Relaxed point defects in Al7N5 (P3m1)

Each is one defect in a periodic cell, named by the atoms that it adds and removes. Nearby atoms may have rearranged, and its site needn't be the most stable one. Unless it was free, the lattice is the bulk crystal's, which may come from another functional.

One interstitial He atom (Al21HeN15), relaxed in r2SCAN with the lattice free:
37
Lattice="0.0004 -0.0003 17.0122 4.6908 2.7077 17.0121 -4.69 2.7077 17.0124" pbc="T T T"
Al -1.562 0.903 7.442
N -1.565 0.904 9.34
N -3.149 1.819 11.825
N 0.003 1.776 11.825
Al -1.599 0.924 12.423
Al -1.95 1.126 15.075
Al 0.003 1.524 17.016
Al -3.367 1.945 17.016
N -3.119 1.802 18.916
N 0.003 1.81 18.916
Al -1.563 0.903 19.488
N -1.562 0.902 21.387
Al -3.125 1.805 21.972
Al 0.003 1.804 21.972
N -3.125 1.805 23.87
N 0.003 1.803 23.869
Al -3.123 3.61 24.455
Al 0.003 3.608 24.454
N -3.12 3.612 26.352
N 0.003 3.605 26.352
Al -3.13 1.808 26.938
Al 0.003 1.797 26.938
N -1.536 4.526 28.837
Al -3.086 3.631 29.435
Al 0.003 3.566 29.435
He -4.688 2.707 30.757
Al 0.003 3.161 32.087
Al -2.735 3.834 32.087
Al -1.317 4.653 34.028
N -1.565 4.509 35.928
Al -3.121 3.611 36.5
Al 0.003 3.606 36.5
N -3.123 3.61 38.399
N 0.003 3.609 38.399
Al -1.56 4.512 38.984
N -1.56 4.513 40.882
Al -1.554 4.516 43.95
